Relaxed structures from a DFT study of SiH4 adsorbed on fluorinated monoclinic ZrO2(-111), with 18.0 F per nm²

They can include metastable forms and reference structures, such as a clean host or a free molecule. Learned potentials proposed many of the starting structures, and made any amorphous part.

A slab (F48H4O48SiZr36), relaxed in r2SCAN+rVV10 with the first 48 atoms held:
137
Lattice="11.9703 0 0 -4.9808 11.1149 0 0 0 28" pbc="T T F"
F 9.416 1.998 5.005
F 3.769 5.708 5.004
F -1.879 9.416 5
F 6.556 1.361 5.582
F 0.907 5.067 5.582
F 7.224 8.771 5.582
F 2.499 2.95 5.812
F 8.819 6.657 5.812
F 3.168 10.36 5.813
F -0.054 2.424 5.918
F 6.268 6.127 5.92
F 0.618 9.832 5.919
F 1.662 0.015 6.116
F 7.983 3.722 6.116
F 2.332 7.427 6.116
F 10.669 0.321 6.457
F 5.018 4.027 6.457
F -0.633 7.733 6.457
Zr 9.733 2.516 6.792
Zr 4.082 6.221 6.792
Zr -1.568 9.925 6.79
O 4.276 0.652 6.855
O -1.375 4.358 6.854
O 4.945 8.062 6.856
Zr 6.382 0.217 7.083
Zr 0.731 3.923 7.081
Zr 7.05 7.628 7.082
Zr 3.832 2.529 7.253
Zr -1.818 6.235 7.253
Zr 4.502 9.94 7.253
F 8.421 0.907 7.529
F 2.77 4.612 7.528
F -2.88 8.319 7.529
Zr 0.495 0.382 7.725
Zr 6.815 4.087 7.724
Zr 1.165 7.793 7.724
F 1.828 2.098 7.913
F 8.149 5.802 7.914
F 2.499 9.507 7.915
O 5.924 2.207 7.965
O 0.273 5.912 7.965
O 6.593 9.617 7.966
O -0.662 2.122 8.224
O 5.658 5.827 8.225
O 0.008 9.533 8.225
O 8.57 3.279 8.473
O 2.92 6.984 8.473
O -2.73 10.69 8.473
O 3.852 2.962 9.197
O -1.799 6.673 9.196
O 4.521 10.375 9.207
O 6.663 0.243 9.525
O 1.004 3.944 9.508
O 7.322 7.656 9.515
O 0.222 0.289 9.841
O 6.545 3.99 9.84
O 0.894 7.701 9.839
Zr 5.558 2.019 10.128
Zr -0.094 5.724 10.123
Zr 6.223 9.433 10.138
O 4.252 0.462 10.31
Zr -0.284 2.363 10.335
O -1.401 4.167 10.3
Zr 6.036 6.068 10.334
O 4.921 7.872 10.32
Zr 0.389 9.774 10.339
Zr 8.609 3.542 10.54
Zr 2.954 7.241 10.542
Zr -2.693 10.951 10.544
O 9.722 1.736 10.568
O 4.07 5.439 10.557
O -1.577 9.148 10.567
Zr 2.77 3.883 10.745
Zr -2.879 7.589 10.745
Zr 8.428 0.173 10.77
O 1.78 1.908 11.032
O 8.096 5.615 11.028
O 2.455 9.312 11.039
O 7.325 1.956 11.384
O 1.664 5.66 11.36
O -3.976 9.371 11.369
O 4.478 2.938 11.678
O -1.175 6.634 11.677
O 5.142 10.339 11.715
O -0.245 2.645 12.4
O 6.06 6.314 12.403
O 0.425 10.042 12.404
O 8.988 3.801 12.65
O 2.662 0.086 12.662
O 3.315 7.454 12.655
O 2.402 3.7 12.898
O -3.247 7.396 12.893
O 3.069 11.094 12.932
F 0.175 0.12 12.952
F 6.502 3.805 12.968
F 0.84 7.512 12.963
Zr 1.513 1.827 13.14
Zr 7.83 5.529 13.141
Zr 2.18 9.218 13.141
F 5.545 1.294 13.355
F -0.096 4.992 13.356
F 6.248 8.67 13.353
Zr 4.49 3.371 13.627
Zr -1.159 7.066 13.623
Zr 5.184 10.774 13.673
Zr 7.6 1.982 13.762
Zr 1.95 5.69 13.788
Zr -3.683 9.386 13.79
O 9.704 1.552 13.962
O 4.05 5.249 14.028
O -1.573 8.953 13.985
Zr -1.412 3.395 14.088
Zr 4.911 7.088 14.095
Zr -0.734 10.802 14.107
F 3.292 1.882 14.431
F -2.352 5.575 14.43
F 3.996 9.219 14.369
F 0.331 2.158 14.753
F 6.67 5.894 14.757
F 1.028 9.597 14.76
F 8.399 3.45 14.962
F 2.735 7.17 14.977
F 6.639 10.31 15.029
F -2.847 10.848 14.988
F 5.811 2.979 15.073
F 0.181 6.654 15.065
F 7.361 0.878 15.289
F 1.772 4.529 15.281
F 8.17 8.204 15.278
F 4.588 0.21 15.889
F -1.088 3.885 15.884
F 5.238 7.615 15.884
H 4.543 10.903 16.002
H 9.404 1.789 17.297
Si 9.409 0.314 17.393
H 3.168 10.903 17.952
H 5.612 10.939 18.131

A slab (F48H4O48SiZr36), relaxed in r2SCAN+rVV10 with the first 48 atoms held:
137
Lattice="11.9703 0 0 -4.9808 11.1149 0 0 0 28" pbc="T T F"
F 9.416 1.998 5.005
F 3.769 5.708 5.004
F -1.879 9.416 5
F 6.556 1.361 5.582
F 0.907 5.067 5.582
F 7.224 8.771 5.582
F 2.499 2.95 5.812
F 8.819 6.657 5.812
F 3.168 10.36 5.813
F -0.054 2.424 5.918
F 6.268 6.127 5.92
F 0.618 9.832 5.919
F 1.662 0.015 6.116
F 7.983 3.722 6.116
F 2.332 7.427 6.116
F 10.669 0.321 6.457
F 5.018 4.027 6.457
F -0.633 7.733 6.457
Zr 9.733 2.516 6.792
Zr 4.082 6.221 6.792
Zr -1.568 9.925 6.79
O 4.276 0.652 6.855
O -1.375 4.358 6.854
O 4.945 8.062 6.856
Zr 6.382 0.217 7.083
Zr 0.731 3.923 7.081
Zr 7.05 7.628 7.082
Zr 3.832 2.529 7.253
Zr -1.818 6.235 7.253
Zr 4.502 9.94 7.253
F 8.421 0.907 7.529
F 2.77 4.612 7.528
F -2.88 8.319 7.529
Zr 0.495 0.382 7.725
Zr 6.815 4.087 7.724
Zr 1.165 7.793 7.724
F 1.828 2.098 7.913
F 8.149 5.802 7.914
F 2.499 9.507 7.915
O 5.924 2.207 7.965
O 0.273 5.912 7.965
O 6.593 9.617 7.966
O -0.662 2.122 8.224
O 5.658 5.827 8.225
O 0.008 9.533 8.225
O 8.57 3.279 8.473
O 2.92 6.984 8.473
O -2.73 10.69 8.473
O 3.853 2.962 9.197
O -1.799 6.674 9.196
O 4.521 10.375 9.208
O 6.662 0.242 9.524
O 1.004 3.944 9.507
O 7.322 7.657 9.515
O 0.223 0.289 9.841
O 6.545 3.991 9.84
O 0.894 7.701 9.839
Zr 5.559 2.019 10.128
Zr -0.094 5.724 10.123
Zr 6.222 9.434 10.138
O 4.252 0.463 10.31
Zr -0.284 2.363 10.335
O -1.401 4.166 10.3
Zr 6.036 6.068 10.334
O 4.92 7.872 10.32
Zr 0.389 9.774 10.339
Zr 8.609 3.542 10.541
Zr 2.954 7.241 10.542
Zr -2.693 10.951 10.543
O 9.722 1.736 10.568
O 4.07 5.439 10.557
O -1.577 9.148 10.566
Zr 2.77 3.883 10.745
Zr -2.879 7.59 10.745
Zr 8.428 0.174 10.77
O 1.781 1.908 11.031
O 8.096 5.616 11.027
O 2.455 9.313 11.039
O 7.325 1.955 11.382
O 1.664 5.659 11.36
O -3.977 9.372 11.369
O 4.479 2.939 11.677
O -1.176 6.633 11.677
O 5.143 10.341 11.716
O -0.246 2.642 12.399
O 6.06 6.316 12.403
O 0.425 10.041 12.403
O 2.66 0.084 12.662
O 8.99 3.804 12.65
O 3.315 7.453 12.655
O 2.403 3.7 12.897
O -3.247 7.397 12.893
O 3.069 11.093 12.932
F 0.174 0.118 12.959
F 6.503 3.804 12.97
F 0.839 7.511 12.962
Zr 1.513 1.827 13.139
Zr 7.831 5.529 13.14
Zr 2.179 9.217 13.141
F 5.544 1.292 13.354
F -0.096 4.991 13.355
F 6.247 8.673 13.356
Zr 4.491 3.371 13.626
Zr -1.159 7.066 13.623
Zr 5.18 10.774 13.674
Zr 7.598 1.979 13.772
Zr 1.95 5.689 13.788
Zr -3.682 9.387 13.788
O 9.705 1.551 13.966
O 4.052 5.248 14.027
O -1.574 8.952 13.985
Zr -1.412 3.394 14.089
Zr 4.911 7.087 14.095
Zr -0.734 10.802 14.107
F 3.293 1.881 14.429
F -2.354 5.577 14.431
F 3.995 9.218 14.37
F 0.338 2.168 14.752
F 6.671 5.893 14.757
F 1.026 9.596 14.76
F 8.404 3.446 14.967
F 2.736 7.169 14.977
F 6.632 10.311 15.038
F -2.85 10.848 14.988
F 5.813 2.977 15.072
F 0.182 6.653 15.064
F 7.361 0.873 15.29
F 1.775 4.529 15.283
F 8.167 8.208 15.278
F 4.584 0.208 15.891
F -1.087 3.893 15.883
F 5.24 7.613 15.884
H 4.423 10.917 16.02
H 10.887 1.306 17.137
Si 9.968 0.168 17.355
H 5.694 10.1 17.885
H 8.818 0.56 18.195

A slab (F48H4O48SiZr36), relaxed in r2SCAN+rVV10 with the first 48 atoms held:
137
Lattice="11.9703 0 0 -4.9808 11.1149 0 0 0 28" pbc="T T F"
F 9.416 1.998 5.005
F 3.769 5.708 5.004
F -1.879 9.416 5
F 6.556 1.361 5.582
F 0.907 5.067 5.582
F 7.224 8.771 5.582
F 2.499 2.95 5.812
F 8.819 6.657 5.812
F 3.168 10.36 5.813
F -0.054 2.424 5.918
F 6.268 6.127 5.92
F 0.618 9.832 5.919
F 1.662 0.015 6.116
F 7.983 3.722 6.116
F 2.332 7.427 6.116
F 10.669 0.321 6.457
F 5.018 4.027 6.457
F -0.633 7.733 6.457
Zr 9.733 2.516 6.792
Zr 4.082 6.221 6.792
Zr -1.568 9.925 6.79
O 4.276 0.652 6.855
O -1.375 4.358 6.854
O 4.945 8.062 6.856
Zr 6.382 0.217 7.083
Zr 0.731 3.923 7.081
Zr 7.05 7.628 7.082
Zr 3.832 2.529 7.253
Zr -1.818 6.235 7.253
Zr 4.502 9.94 7.253
F 8.421 0.907 7.529
F 2.77 4.612 7.528
F -2.88 8.319 7.529
Zr 0.495 0.382 7.725
Zr 6.815 4.087 7.724
Zr 1.165 7.793 7.724
F 1.828 2.098 7.913
F 8.149 5.802 7.914
F 2.499 9.507 7.915
O 5.924 2.207 7.965
O 0.273 5.912 7.965
O 6.593 9.617 7.966
O -0.662 2.122 8.224
O 5.658 5.827 8.225
O 0.008 9.533 8.225
O 8.57 3.279 8.473
O 2.92 6.984 8.473
O -2.73 10.69 8.473
O 3.852 2.962 9.197
O -1.799 6.673 9.196
O 4.521 10.375 9.207
O 6.663 0.243 9.524
O 1.004 3.944 9.508
O 7.322 7.656 9.515
O 0.222 0.289 9.841
O 6.545 3.99 9.84
O 0.894 7.701 9.839
Zr 5.558 2.019 10.128
Zr -0.094 5.724 10.123
Zr 6.223 9.433 10.138
O 4.252 0.463 10.309
Zr -0.284 2.363 10.335
O -1.401 4.167 10.3
Zr 6.036 6.068 10.334
O 4.921 7.872 10.32
Zr 0.389 9.774 10.339
Zr 8.609 3.542 10.54
Zr 2.954 7.241 10.542
Zr -2.693 10.951 10.544
O 9.722 1.736 10.568
O 4.07 5.439 10.557
O -1.577 9.148 10.567
Zr 2.77 3.882 10.745
Zr -2.879 7.59 10.745
Zr 8.428 0.174 10.77
O 1.78 1.909 11.032
O 8.096 5.615 11.027
O 2.455 9.313 11.039
O 7.325 1.956 11.383
O 1.664 5.66 11.36
O -3.977 9.371 11.368
O 4.478 2.938 11.678
O -1.175 6.634 11.677
O 5.142 10.34 11.715
O -0.245 2.644 12.401
O 6.06 6.314 12.403
O 0.425 10.042 12.404
O 8.988 3.801 12.65
O 2.662 0.087 12.662
O 3.315 7.454 12.655
O 2.402 3.7 12.898
O -3.247 7.396 12.893
O 3.069 11.094 12.932
F 0.175 0.119 12.952
F 6.502 3.804 12.969
F 0.84 7.512 12.963
Zr 1.512 1.826 13.141
Zr 7.83 5.529 13.141
Zr 2.18 9.218 13.141
F 5.545 1.294 13.356
F -0.096 4.992 13.355
F 6.247 8.67 13.353
Zr 4.49 3.371 13.627
Zr -1.159 7.067 13.623
Zr 5.184 10.774 13.673
Zr 7.6 1.982 13.764
Zr 1.95 5.69 13.789
Zr -3.684 9.386 13.791
O 9.704 1.552 13.965
O 4.05 5.249 14.028
O -1.573 8.953 13.986
Zr -1.412 3.395 14.088
Zr 4.911 7.088 14.095
Zr -0.734 10.802 14.107
F 3.293 1.882 14.431
F -2.352 5.576 14.43
F 3.996 9.22 14.369
F 0.331 2.158 14.754
F 6.67 5.894 14.757
F 1.028 9.598 14.76
F 8.399 3.452 14.962
F 2.735 7.17 14.977
F 6.637 10.31 15.03
F -2.849 10.85 14.987
F 5.811 2.979 15.074
F 0.182 6.653 15.065
F 7.363 0.878 15.29
F 1.773 4.528 15.281
F 8.169 8.204 15.279
F 4.587 0.209 15.89
F -1.085 3.891 15.882
F 5.238 7.614 15.884
H 4.532 10.887 16.013
H 9.446 1.816 17.246
Si 9.436 0.345 17.388
H 3.201 10.968 17.991
H 5.648 10.982 18.118
